Relaxed structures: amorphous Si57Ba18B13Y12 oxide

A learned potential made each cell by melting and quenching, and DFT then relaxed it at 0 K.

A cell of the glass, with its volume free (B5Ba7O64Si21Y5), relaxed in r2SCAN+rVV10:
102
Lattice="11.5067 0 0 0 11.5067 0 0 0 11.5067" pbc="T T T"
B 7.529 7.793 0.006
O 11.039 2.95 0.088
O 6.873 6.612 0.071
O 8.592 1.744 0.276
O 4.153 5.143 0.264
O 3.182 8.732 0.344
O 11.199 9.139 0.399
O 10.775 0.381 0.645
O 4.909 11.217 0.933
O 2.604 2.892 0.957
O 7.972 8.615 0.956
Si 3.277 4.281 1.414
Si 2.661 9.394 1.741
O 2.169 10.885 1.667
Si 8.179 1.847 1.865
O 6.758 1.141 2.027
Y 0.625 3.438 2.025
O 2.071 5.19 1.966
Y 6.065 5.641 1.985
Si 11.343 8.96 2.005
Si 5.486 0.145 2.34
Si 10.78 0.41 2.276
O 8.043 3.407 2.254
O 1.385 8.526 2.344
O 4.526 3.992 2.422
O 10.451 7.81 2.599
O 9.292 1.005 2.701
O 10.462 4.66 2.669
O 8.106 5.867 2.756
O 10.949 10.368 2.764
O 0.39 1.365 2.875
O 3.775 9.148 2.907
O 6.033 7.658 2.962
Si 8.949 4.536 3.1
O 6.188 10.309 3.086
Y 8.411 7.976 3.218
Si 5.292 8.987 3.415
O 4.581 0.819 3.492
O 1.196 3.83 4.225
O 5.946 5.031 4.216
Ba 0.607 6.323 4.19
Ba 2.103 0.005 4.279
Y 4.842 2.882 4.339
O 8.863 4.013 4.644
O 6.822 2.261 5.062
O 3.897 6.656 5.104
O 5.153 9.058 5.075
O 9.504 6.978 5.15
O 8.39 9.268 5.153
O 2.967 2.235 5.396
Si 5.152 5.565 5.468
Si 8.186 2.898 5.582
Si 1.562 3.064 5.567
O 9.227 1.607 5.762
O 0.443 1.836 5.815
Ba 6.901 11.249 5.837
Si 4.659 7.811 5.985
Si 9.322 8.281 6.044
O 4.659 4.279 6.266
O 5.872 6.768 6.424
O 10.742 9.025 6.47
Si 10.594 1.686 6.657
O 0.757 7.189 6.826
B 0.468 8.476 6.81
O 1.663 3.991 6.891
O 8.084 3.555 7.094
O 1.443 9.484 7.085
O 3.556 10.96 7.111
O 3.873 8.376 7.241
O 4.819 1.418 7.438
O 10.719 0.283 7.465
B 3.575 0.752 7.635
O 10.384 2.996 7.613
O 8.596 8.05 7.575
Si 2.917 9.596 7.712
B 9.225 3.749 7.894
Y 3.508 3.419 7.961
O 6.74 0.246 8.319
O 2.608 1.337 8.326
B 5.656 0.988 8.601
Ba 0.265 5.393 8.658
O 9.266 4.68 8.831
Ba 7.049 5.866 8.809
Si 10.422 11.257 8.945
Si 8.906 8.658 9.046
O 9.105 10.275 8.994
O 4.918 4.704 9.222
O 3.084 9.55 9.343
O 10.3 8.028 9.629
O 0.105 10.336 9.599
O 2.457 4.581 9.691
O 10.089 1.073 9.795
O 5.163 1.264 9.816
O 3.714 6.978 9.94
O 7.697 8.286 10.058
Si 3.79 5.335 10.178
O 1.267 7.934 10.169
Si 2.861 8.266 10.352
Si 11.475 8.89 10.364
Ba 6.977 11.134 10.859
Ba 2.879 0.802 11.102
Si 10.19 1.662 11.304

A cell of the glass, with its volume free (B4Ba7O63Si22Y4), relaxed in r2SCAN+rVV10:
100
Lattice="11.2289 0 0 0 11.2289 0 0 0 11.2289" pbc="T T T"
O 2.184 2.852 0.143
O 2.074 8.161 0.134
O 10.584 1.494 0.151
Si 9.324 9.782 0.215
O 4.426 4.361 0.534
O 4.151 7.157 0.548
O 5.983 0.719 0.623
Si 2.82 4.292 0.614
O 9.01 8.219 0.562
O 9.415 3.686 0.701
Si 3.619 8.79 0.71
O 7.99 10.588 0.657
Si 0.336 0.39 0.786
B 7.502 0.791 0.879
O 10.726 10.231 0.936
O 3.645 0.963 1.131
B 4.973 0.832 1.517
O 9.194 5.971 1.65
Si 8.656 4.455 1.905
Si 8.469 7.414 1.874
O 2.313 4.815 2.044
O 7.079 4.292 2.066
O 0.978 0.821 2.177
O 7.804 1.225 2.168
O 6.904 7.344 2.17
O 3.657 9.375 2.175
Y 5.178 5.603 2.267
O 5.105 0.754 2.88
Ba 1.515 7.286 2.946
Ba 0.678 3.227 3.073
O 9.323 8.189 3.078
Y 2.785 0.057 3.197
O 9.342 3.96 3.33
Ba 6.628 10.012 3.3
Y 6.707 2.419 3.584
O 4.866 3.854 3.638
O 3.926 6.76 3.785
O 1.301 9.758 3.795
O 2.789 2.118 3.942
B 9.185 8.761 4.308
O 0.659 5.608 4.569
Si 3.923 3.013 4.651
O 8.427 5.972 4.69
O 9.976 9.791 4.668
Si 8.857 4.42 4.857
Si 0.319 9.98 5.019
O 7.23 0.816 5.103
O 8.106 8.469 5.114
O 6.008 6.973 5.247
Si 4.413 7.324 5.196
O 4.263 8.983 5.205
O 7.704 3.456 5.303
O 5.016 2.057 5.404
O 0.382 0.293 5.617
Si 7.565 7.001 5.595
O 3.147 3.93 5.759
O 2.892 11.147 5.819
O 10.125 4.243 5.879
Si 0.189 5.294 6.039
O 0.735 8.826 6.116
Si 6.102 1.137 6.227
Si 4.023 10.086 6.4
B 2.109 3.542 6.543
O 5.41 10.901 6.497
O 3.696 6.806 6.552
Si 1.632 0.629 6.665
O 1.779 2.227 6.752
O 1.22 4.486 7.012
O 10.889 6.526 6.959
Ba 9.162 1.717 7.101
O 7.852 6.664 7.13
Si 11.207 8.088 7.365
O 9.762 8.792 7.454
O 6.52 1.798 7.614
O 3.683 9.57 7.844
O 8.166 10.841 7.989
Si 4.198 6.422 8.07
O 1.301 11.203 8.055
O 5.6 7.232 8.318
O 4.289 4.898 8.413
Si 8.833 9.535 8.538
Si 7.165 6.971 8.603
O 0.699 8.109 8.775
O 7.706 8.453 9.056
O 3.203 7.204 9.165
Y 2.136 9.681 9.328
Ba 5.855 10.842 9.302
O 9.568 3.062 9.408
Ba 5.886 3.471 9.596
O 7.61 5.794 9.576
O 3.827 1.388 9.713
Ba 10.162 5.573 9.738
O 9.709 9.873 9.879
Si 2.88 6.842 10.685
O 4.016 9.703 10.718
O 2.127 5.432 10.806
O 1.615 0.263 10.938
Si 9.365 2.414 10.85
Si 2.871 1.401 10.955
O 7.952 1.634 10.969

A cell of the glass, with its volume free (B5Ba6O63Si21Y5), relaxed in r2SCAN+rVV10:
100
Lattice="11.4462 0 0 0 11.4462 0 0 0 11.4462" pbc="T T T"
O 2.858 1.468 0.018
Si 7.443 3.265 0.127
Si 2.689 6.227 0.055
Si 7.908 7.509 0.295
O 7.377 1.757 0.662
Si 4.853 4.228 0.702
O 9.559 10.929 0.795
O 5.039 0.476 0.957
O 0.561 0.812 1.035
O 8.663 8.774 1.04
B 8.492 10.179 0.984
O 7.202 10.595 1.218
Si 3.816 1.45 1.297
O 7.769 4.357 1.312
Si 6.567 0.607 1.456
O 2.997 6.815 1.513
O 4.386 2.959 1.573
B 6.947 5.421 1.604
O 7.342 6.717 1.626
O 5.593 5.173 1.8
O 11.017 7.228 2.342
Y 10.653 0.289 2.585
O 0.132 9.718 2.647
O 3.195 1.216 2.756
O 6.534 1.091 3.001
O 0.358 5.088 2.985
B 10.708 5.97 2.956
Si 3.209 6.962 3.108
Si 0.399 8.307 3.295
O 9.569 5.778 3.597
O 4.551 7.583 3.645
O 1.887 7.782 3.603
O 10.721 2.276 3.682
O 3.263 10.193 3.731
O 8.785 11.228 3.74
O 2.965 5.427 3.752
Si 2.75 0.202 3.941
Ba 8.433 8.391 3.913
Si 1.466 4.898 4.134
O 1.181 0.638 4.234
Si 7.386 0.396 4.294
Ba 4.937 3.032 4.406
O 1.707 3.311 4.429
Si 0.542 2.135 4.643
O 11.114 8.131 4.768
O 6.444 10.618 4.776
Y 4.797 9.223 5.036
O 3.534 0.829 5.3
O 7.463 1.695 5.28
O 0.886 5.715 5.444
Ba 9.362 3.957 5.454
O 6.718 7.973 5.638
Si 0.046 7.043 5.943
O 0.077 2.258 6.168
O 2.402 10.141 6.352
O 6.074 5.56 6.51
O 10.141 6.609 6.639
Si 3.195 0.098 6.733
Si 6.008 7.185 6.827
O 4.49 7.798 6.898
O 1.14 7.885 6.876
O 5.238 3.369 6.965
B 5.233 4.704 7.254
Si 1.252 9.473 7.331
O 4.608 11 7.345
O 11.427 10.385 7.497
O 2.35 0.985 7.724
Ba 7.156 1.748 7.803
Y 0.09 1.086 7.978
O 8.688 4.6 8.129
O 4.403 5.26 8.173
Y 2.949 6.882 8.288
O 6.797 7.451 8.269
O 9.724 2.226 8.402
Y 9.25 6.732 8.664
O 1.689 5.124 8.792
O 2.042 9.223 8.767
O 6.305 10.052 9.012
Si 5 11.018 8.979
Ba 3.355 3.013 9.118
Si 9.48 3.631 9.153
O 8.715 8.857 9.22
Si 7.127 8.701 9.332
O 5.302 1.074 9.357
O 11.317 6.963 9.385
B 2.481 10.126 9.738
O 10.758 4.412 9.773
Si 0.501 5.53 9.801
O 0.841 1.744 9.897
O 3.801 10.364 9.852
O 8.473 3.28 10.385
O 3.06 7.272 10.37
O 1.542 10.729 10.537
O 6.707 8.129 10.819
O 8.911 6.62 10.903
O 5.946 3.733 11.044
Si 1.342 0.873 11.129
O 1.136 5.717 11.327
Ba 11.1 8.744 11.324
O 3.613 4.852 11.365

A cell of the glass, with its volume free (B6Ba7O64Si21Y4), relaxed in r2SCAN+rVV10:
102
Lattice="11.4656 0 0 0 11.4656 0 0 0 11.4656" pbc="T T T"
O 8.547 3.356 0.166
O 9.59 7.592 0.266
Si 9.295 0.105 0.477
O 7.741 5.826 0.48
O 10.628 10.668 0.637
O 1.599 9.553 0.716
O 7.943 10.775 0.689
Si 0.763 10.903 0.667
Ba 4.903 5.404 0.805
O 0.206 6.323 0.99
O 2.765 7.107 1.117
Si 8.58 6.927 1.387
O 2.044 4.684 1.485
Y 6 0.067 1.633
O 9.413 1.335 1.559
Si 8.339 2.591 1.585
Si 1.58 6.257 1.829
O 7.517 8.033 1.79
O 6.836 2.168 1.869
O 1.092 0.366 1.975
O 2.62 2.455 1.966
O 3.796 0.019 2.271
B 2.139 3.666 2.363
O 5.745 9.466 2.419
Si 2.532 0.926 2.544
O 9.298 6.166 2.606
B 6.866 8.816 2.718
O 9.005 3.467 2.781
Ba 3.414 8.819 3.119
O 1.39 6.718 3.358
O 5.49 6.822 3.375
O 3.958 4.992 3.495
Si 9.14 4.876 3.638
O 1.808 3.907 3.698
O 6.682 0.254 3.89
O 7.494 9.094 3.95
B 4.962 5.812 4.009
O 2.171 0.959 4.151
Ba 10.934 1.907 4.277
B 3.065 4.232 4.387
O 10.531 4.613 4.414
O 7.811 5.012 4.486
O 3.71 3.019 4.791
Si 6.954 10.438 4.779
Ba 6.4 2.816 4.918
Y 0.538 5.95 5.27
Si 2.669 1.907 5.396
O 5.277 5.451 5.383
O 5.575 9.894 5.548
O 2.701 5.005 5.643
Ba 7.396 7.136 5.869
O 3.697 7.354 5.856
O 8.09 10.618 5.905
O 1.351 2.378 6.137
O 10.169 6.94 6.18
O 3.306 9.804 6.213
O 3.773 1.12 6.287
Si 3.972 5.795 6.29
O 1.256 8.021 6.507
B 4.628 10.196 6.472
O 9.988 0.944 6.566
Si 2.787 8.365 6.769
Si 9.037 11.227 7.096
O 8.759 4.882 7.255
O 6.62 3.367 7.357
O 11.397 5.123 7.493
Si 9.988 5.929 7.479
O 4.858 10.847 7.668
Si 3.939 0.737 7.834
O 9.733 9.971 7.83
O 4.222 5.721 7.868
Y 11.154 8.442 8.076
O 7.936 0.277 8.238
Si 7.814 3.931 8.183
O 6.019 7.707 8.202
Ba 0.042 2.596 8.253
O 3.294 8.095 8.303
O 2.408 0.573 8.434
O 9.573 6.998 8.636
O 4.667 1.816 8.728
Si 4.636 7.11 8.711
O 8.818 2.716 8.777
O 1.193 9.715 9.106
Si 8.184 1.349 9.426
O 7.576 4.782 9.582
Si 1.969 11.004 9.606
Ba 7.53 9.032 9.955
O 0.37 7.339 10.082
O 6.812 1.594 10.21
Si 5.229 2.047 10.248
O 3.367 10.36 10.199
O 4.353 6.999 10.28
O 9.335 0.75 10.417
O 10.05 5.252 10.69
Y 2.409 8.178 10.65
O 1.162 0.332 10.774
B 4.512 10.879 10.815
O 4.927 3.435 10.869
Si 8.495 4.786 10.907
O 4.549 0.788 11.11
Si 10.825 6.647 11.125
O 5.491 10.092 11.188

A cell of the glass, with its volume free (B4Ba7O61Si21Y4), relaxed in r2SCAN+rVV10:
97
Lattice="10.968 0 0 0 10.968 0 0 0 10.968" pbc="T T T"
O 5.972 1.929 0.122
O 5.486 4.234 0.343
Si 10.904 5.563 0.28
O 0.881 10.249 0.353
O 9.833 8.529 0.809
Ba 0.975 1.716 1.099
Si 10.867 9.58 1.42
O 7.559 0.359 1.539
Si 6.031 1.093 1.547
O 5.374 6.258 1.623
O 4.931 10.897 1.669
Ba 7.715 4.147 1.757
O 3.304 8.637 1.847
O 10.619 5.456 1.896
O 3.377 5.062 1.972
O 3.302 2.337 2.073
O 10.042 10.792 2.209
B 4.282 5.981 2.399
Ba 6.093 8.631 2.548
O 0.722 8.833 2.605
Si 8.711 0.663 2.682
O 6.01 2.07 2.812
O 9.162 2.189 2.799
Si 2.962 3.717 2.754
O 1.332 3.75 2.896
Si 2.292 9.259 2.912
O 2.324 10.835 3.139
O 8.527 8.521 3.198
Si 0.417 5.053 3.305
O 1.457 6.251 3.628
O 4.127 6.61 3.627
O 7.777 6.28 3.701
Y 4.106 0.995 3.791
B 8.729 7.398 3.856
O 8.274 0.15 4.229
O 3.653 3.824 4.221
Si 2.7 6.916 4.4
O 2.508 8.522 4.397
O 10.481 4.66 4.547
O 5.678 10.445 4.54
O 6.021 4.67 4.609
O 9.673 7.214 4.808
Ba 10.581 9.607 5.019
Si 7.17 5.691 5.108
Si 4.808 3.883 5.322
Si 7.085 10.538 5.267
O 2.84 1.655 5.439
O 5.407 2.401 5.632
Ba 9.284 2.548 5.554
O 2.646 6.376 5.907
O 6.437 6.885 5.931
O 7.619 9.158 5.947
O 8.184 4.906 6.082
O 7.114 0.659 6.509
O 0.399 1.515 6.455
Si 1.824 2.253 6.5
O 1.685 3.95 6.487
Y 10.275 5.964 6.454
O 4.251 4.523 6.723
Si 2.724 5.127 6.943
Si 7.26 7.89 6.936
Si 6.056 1.816 7.008
O 0.054 7.973 7.011
O 8.477 7.032 7.578
O 9.665 9.867 7.657
O 6.967 2.861 7.785
B 10.217 8.651 7.893
O 4.947 1.127 7.955
O 2.464 2.04 8.025
O 6.238 8.333 8.107
O 9.966 4.223 8.165
O 2.235 5.762 8.339
Y 7.742 4.817 8.486
Ba 0.995 10.696 8.68
Si 3.742 1.643 8.942
O 10.38 8.27 9.247
Ba 7.972 0.636 9.461
O 10.467 1.765 9.546
Si 10.03 3.313 9.548
O 2.682 8.239 9.551
O 4.276 2.959 9.732
Si 2.485 6.661 9.723
Si 6.334 8.585 9.714
O 6.559 5.876 9.875
O 3.184 0.536 9.951
O 5.879 10.094 10.006
O 8.501 3.441 10.128
O 7.887 8.41 10.176
O 3.755 5.875 10.34
Si 9.371 7.849 10.407
O 9.507 6.225 10.648
B 5.206 3.064 10.729
O 0.048 4.037 10.69
O 5.334 7.788 10.73
O 1.22 6.381 10.76
Si 5.28 5.967 10.87
Y 3.788 9.637 10.922

A cell of the glass, with its volume free (B5Ba6O63Si21Y5), relaxed in r2SCAN+rVV10:
100
Lattice="11.3041 0 0 0 11.3041 0 0 0 11.3041" pbc="T T T"
Si 1.52 1.256 0.052
Si 2.462 9.644 0.164
O 5.799 1.615 0.542
O 1.029 3.749 0.455
O 10.004 7.693 0.62
O 1.023 9.057 0.622
O 3.592 4.658 0.651
O 7.04 10.244 0.716
O 7.509 6.657 0.777
O 4.315 7.569 1.162
Ba 6.166 4.165 1.311
O 9.512 5.046 1.339
Si 9.038 6.571 1.387
Si 11.043 8.616 1.483
O 3.299 10.151 1.487
O 1.918 1.139 1.636
O 10.319 9.993 1.954
O 8.628 0.911 2.061
Y 6.551 0.33 2.294
Si 2.81 0.046 2.445
Si 9.723 0 2.724
Si 4.555 7.472 2.705
O 0.207 7.658 2.736
O 8.989 7.126 2.945
O 4.131 0.767 3.043
Ba 0.067 3.85 3.037
O 4.9 5.879 3.096
O 10.987 0.934 3.204
O 3.766 3.399 3.191
O 5.756 8.386 3.291
O 6.16 2.297 3.428
O 3.193 7.803 3.568
O 1.888 10.792 3.647
Si 4.627 2.128 3.796
Si 3.833 4.891 3.811
O 2.353 5.575 3.784
Si 10.355 7.226 3.85
B 2.406 6.928 4.231
O 9.149 10.719 4.17
Si 0.816 0.515 4.307
O 6.232 10.725 4.431
O 10.63 5.893 4.674
Si 6.073 9.157 4.692
O 1.469 1.874 4.803
O 10.377 8.485 4.863
O 4.336 4.751 5.344
Si 10.076 9.993 5.274
O 4.345 2.079 5.411
O 1.805 7.208 5.394
O 7.425 8.558 5.399
O 0.077 10.957 5.514
O 4.87 8.712 5.716
O 10.446 3.349 5.99
Si 4.541 3.452 6.305
O 9.346 9.817 6.718
Ba 6.717 0.843 6.818
Si 8.215 8.571 6.813
Y 1.023 2.287 6.875
Y 10.41 5.682 6.948
O 5.959 3.404 6.968
Si 1.882 7.443 6.996
B 9.83 2.995 7.173
O 8.669 7.101 7.205
Si 4.291 9.127 7.16
O 3.224 3.525 7.305
O 2.708 8.809 7.276
O 4.597 10.662 7.476
O 0.411 7.404 7.563
O 2.841 6.23 7.657
O 10.232 1.816 7.801
O 9.093 3.962 7.82
O 0.885 4.385 7.762
O 7.313 9.356 7.94
O 1.826 0.785 8.116
Si 2.403 4.73 8.098
O 5.051 8.168 8.322
Ba 6.964 5.173 8.388
Ba 11.078 10.818 8.89
Y 3.658 0.419 9.144
O 5.405 1.665 9.145
Si 6.293 8.875 9.109
O 10.372 5.858 9.504
O 2.784 4.59 9.654
B 0.14 6.325 9.995
O 7.147 7.869 10.048
O 5.855 10.17 9.957
O 7.526 0.535 10.22
O 7.241 3.258 10.317
O 3.191 8.84 10.332
Si 6.464 1.841 10.369
Ba 9.9 3.345 10.479
O 1.251 6.666 10.48
O 5.747 6.071 10.598
O 2.715 2.211 10.686
Y 3.565 6.671 10.708
O 2.111 11.094 10.736
B 6.873 10.735 10.818
O 0.016 1.233 10.886
B 6.754 6.9 10.958
Si 2.502 3.821 11.142
